Relaxed structures: P63/mmc NbSe2(0001) on P42/mnm TiO2(100)

8 cells of NbSe2(0001) on 6 of TiO2(100), with [1-100] along [001]; the film is strained by −0.8% and −1.5% in the plane and +0.7% along its normal. The learned potential PET-MAD placed the film on the substrate, for up to three pairs of terminations. DFT then relaxed up to 6 Å on each side of the interface, with the rest of the substrate held and the rest of the film rigid, and the same atoms of each slab alone.

The interface (16 Nb, 96 O, 32 Se and 48 Ti atoms), relaxed in r2SCAN+rVV10:
192
Lattice="5.9148 0 0 0 13.7624 0 0 0 43.2" pbc="T T F"
O 2.956 1.715 6.536
O 5.913 1.715 6.536
O 2.956 6.302 6.536
O 5.913 6.302 6.536
O 2.956 10.89 6.536
O 5.913 10.89 6.536
Ti 1.475 2.211 7.511
Ti 4.433 2.211 7.511
Ti 1.475 6.798 7.511
Ti 4.433 6.798 7.511
Ti 1.475 11.386 7.511
Ti 4.433 11.386 7.511
O 0.003 3.413 8.293
O 2.96 3.413 8.293
O 0.003 8 8.293
O 2.96 8 8.293
O 0.003 12.588 8.293
O 2.96 12.588 8.293
O 1.48 1.005 8.879
O 4.437 1.005 8.879
O 1.48 5.592 8.879
O 4.437 5.592 8.879
O 1.48 10.18 8.879
O 4.437 10.18 8.879
Ti 2.948 4.555 9.753
Ti 5.905 4.555 9.753
Ti 2.948 9.142 9.753
Ti 5.905 9.142 9.753
Ti 2.948 13.73 9.753
Ti 5.905 13.73 9.753
O 1.478 3.74 10.648
O 4.436 3.74 10.648
O 1.478 8.327 10.648
O 4.436 8.327 10.648
O 1.478 12.915 10.648
O 4.436 12.915 10.648
O 0.001 1.45 11.162
O 2.958 1.45 11.162
O 0.001 6.037 11.162
O 2.958 6.037 11.162
O 0.001 10.625 11.162
O 2.958 10.625 11.162
Ti 1.479 2.294 12.066
Ti 4.436 2.294 12.066
Ti 1.479 6.881 12.066
Ti 4.436 6.881 12.066
Ti 1.479 11.469 12.066
Ti 4.436 11.469 12.066
O 0 3.192 12.964
O 2.957 3.192 12.964
O 0 7.779 12.964
O 2.957 7.779 12.964
O 0 12.367 12.964
O 2.957 12.367 12.964
O 1.479 0.898 13.462
O 4.436 0.898 13.462
O 1.479 5.485 13.462
O 4.436 5.485 13.462
O 1.479 10.073 13.462
O 4.436 10.073 13.462
Ti 0 0 14.36
Ti 2.957 0 14.36
Ti 0 4.588 14.36
Ti 2.957 4.588 14.36
Ti 0 9.175 14.36
Ti 2.957 9.175 14.36
O 1.479 3.689 15.258
O 4.436 3.689 15.258
O 1.479 8.277 15.258
O 4.436 8.277 15.258
O 1.479 12.864 15.258
O 4.436 12.864 15.258
O 0 1.396 15.756
O 2.957 1.396 15.756
O 0 5.983 15.756
O 2.957 5.983 15.756
O 0 10.571 15.756
O 2.957 10.571 15.756
Ti 1.479 2.294 16.654
Ti 4.436 2.294 16.654
Ti 1.479 6.881 16.654
Ti 4.436 6.881 16.654
Ti 1.479 11.469 16.654
Ti 4.436 11.469 16.654
O 0 3.192 17.552
O 2.957 3.192 17.552
O 0 7.779 17.552
O 2.957 7.779 17.552
O 0 12.367 17.552
O 2.957 12.367 17.552
O 1.479 0.898 18.049
O 4.436 0.898 18.049
O 1.479 5.485 18.049
O 4.436 5.485 18.049
O 1.479 10.073 18.049
O 4.436 10.073 18.049
Ti 0 0 18.947
Ti 2.957 0 18.947
Ti 0 4.588 18.947
Ti 2.957 4.588 18.947
Ti 0 9.175 18.947
Ti 2.957 9.175 18.947
O 1.479 3.726 19.842
O 4.436 3.726 19.841
O 1.479 8.314 19.841
O 4.436 8.314 19.841
O 1.478 12.901 19.841
O 4.436 12.901 19.842
O 0 1.431 20.368
O 2.956 1.43 20.369
O 0 6.017 20.368
O 2.957 6.019 20.368
O 2.958 10.605 20.368
O 5.913 10.605 20.369
Ti 1.479 2.267 21.258
Ti 4.435 2.267 21.258
Ti 1.479 6.854 21.256
Ti 4.438 6.854 21.257
Ti 1.478 11.441 21.257
Ti 4.436 11.442 21.258
O 2.958 3.309 22.111
O 5.914 3.311 22.102
O 0 7.898 22.103
O 2.956 7.896 22.105
O -0.001 12.482 22.111
O 2.957 12.486 22.099
O 1.474 1.118 22.722
O 4.44 1.117 22.719
O 1.478 5.707 22.722
O 4.435 5.705 22.718
O 1.482 10.291 22.718
O 4.43 10.293 22.723
Ti 0 4.508 23.479
Ti 2.957 4.506 23.499
Ti 2.957 9.089 23.487
Ti 5.913 9.095 23.49
Ti 0 13.677 23.498
Ti 2.957 13.684 23.48
O 1.475 3.96 24.436
O 4.44 3.97 24.443
O 4.439 8.54 24.433
O 1.474 8.553 24.441
O 1.486 13.134 24.438
O 4.428 13.14 24.439
Se 0.025 0.443 27.127
Se 2.978 2.142 27.096
Se 2.978 5.596 27.099
Se 0.021 7.295 27.107
Se 2.984 9.038 27.149
Se 0.018 10.75 27.089
Se 2.979 12.454 27.135
Se 0.024 3.86 27.157
Nb 2.014 0.415 28.795
Nb 4.938 2.149 28.808
Nb 2.019 3.868 28.791
Nb 4.952 5.583 28.8
Nb 1.994 7.317 28.794
Nb 4.981 9.018 28.791
Nb 1.98 10.748 28.807
Nb 4.965 12.479 28.789
Se 0.029 0.427 30.462
Se 2.974 2.147 30.47
Se 0.031 3.867 30.467
Se 2.978 5.592 30.461
Se 0.025 7.306 30.468
Se 2.989 9.027 30.462
Se 0.014 10.751 30.464
Se 2.987 12.465 30.468
Se 3.956 0.42 33.49
Se 0.999 2.14 33.49
Se 3.956 3.86 33.49
Se 0.999 5.58 33.49
Se 3.956 7.301 33.49
Se 0.999 9.021 33.49
Se 3.956 10.741 33.49
Se 0.999 12.462 33.49
Nb 1.984 0.421 35.153
Nb 4.941 2.141 35.153
Nb 1.984 3.862 35.153
Nb 4.941 5.582 35.153
Nb 1.984 7.302 35.153
Nb 4.941 9.023 35.153
Nb 1.984 10.743 35.153
Nb 4.941 12.463 35.153
Se 3.958 0.42 36.835
Se 1.001 2.14 36.835
Se 3.958 3.861 36.835
Se 1.001 5.581 36.835
Se 3.958 7.302 36.835
Se 1.001 9.022 36.835
Se 3.958 10.742 36.835
Se 1.001 12.462 36.835

The strained slab of P63/mmc NbSe2(0001) alone (16 Nb and 32 Se atoms), relaxed in r2SCAN+rVV10:
48
Lattice="5.9148 0 0 0 13.7624 0 0 0 23.04" pbc="T T F"
Se 0.021 0.428 6.706
Se 2.978 2.148 6.706
Se 0.021 3.868 6.706
Se 2.978 5.589 6.706
Se 0.021 7.309 6.706
Se 2.978 9.029 6.706
Se 0.021 10.75 6.706
Se 2.978 12.47 6.706
Nb 1.997 0.427 8.392
Nb 4.954 2.147 8.392
Nb 1.997 3.868 8.392
Nb 4.954 5.588 8.392
Nb 1.997 7.308 8.392
Nb 4.954 9.028 8.392
Nb 1.997 10.749 8.392
Nb 4.954 12.469 8.392
Se 0.022 0.427 10.053
Se 2.979 2.148 10.053
Se 0.022 3.868 10.053
Se 2.979 5.588 10.053
Se 0.022 7.309 10.053
Se 2.979 9.029 10.053
Se 0.022 10.749 10.053
Se 2.979 12.47 10.053
Se 3.939 0.419 12.989
Se 0.981 2.139 12.989
Se 3.939 3.859 12.989
Se 0.981 5.58 12.989
Se 3.939 7.3 12.989
Se 0.981 9.02 12.989
Se 3.939 10.741 12.989
Se 0.981 12.461 12.989
Nb 1.966 0.42 14.651
Nb 4.923 2.14 14.651
Nb 1.966 3.861 14.651
Nb 4.923 5.581 14.651
Nb 1.966 7.301 14.651
Nb 4.923 9.022 14.651
Nb 1.966 10.742 14.651
Nb 4.923 12.462 14.651
Se 3.941 0.419 16.334
Se 0.983 2.14 16.334
Se 3.941 3.86 16.334
Se 0.983 5.58 16.334
Se 3.941 7.301 16.334
Se 0.983 9.021 16.334
Se 3.941 10.741 16.334
Se 0.983 12.461 16.334
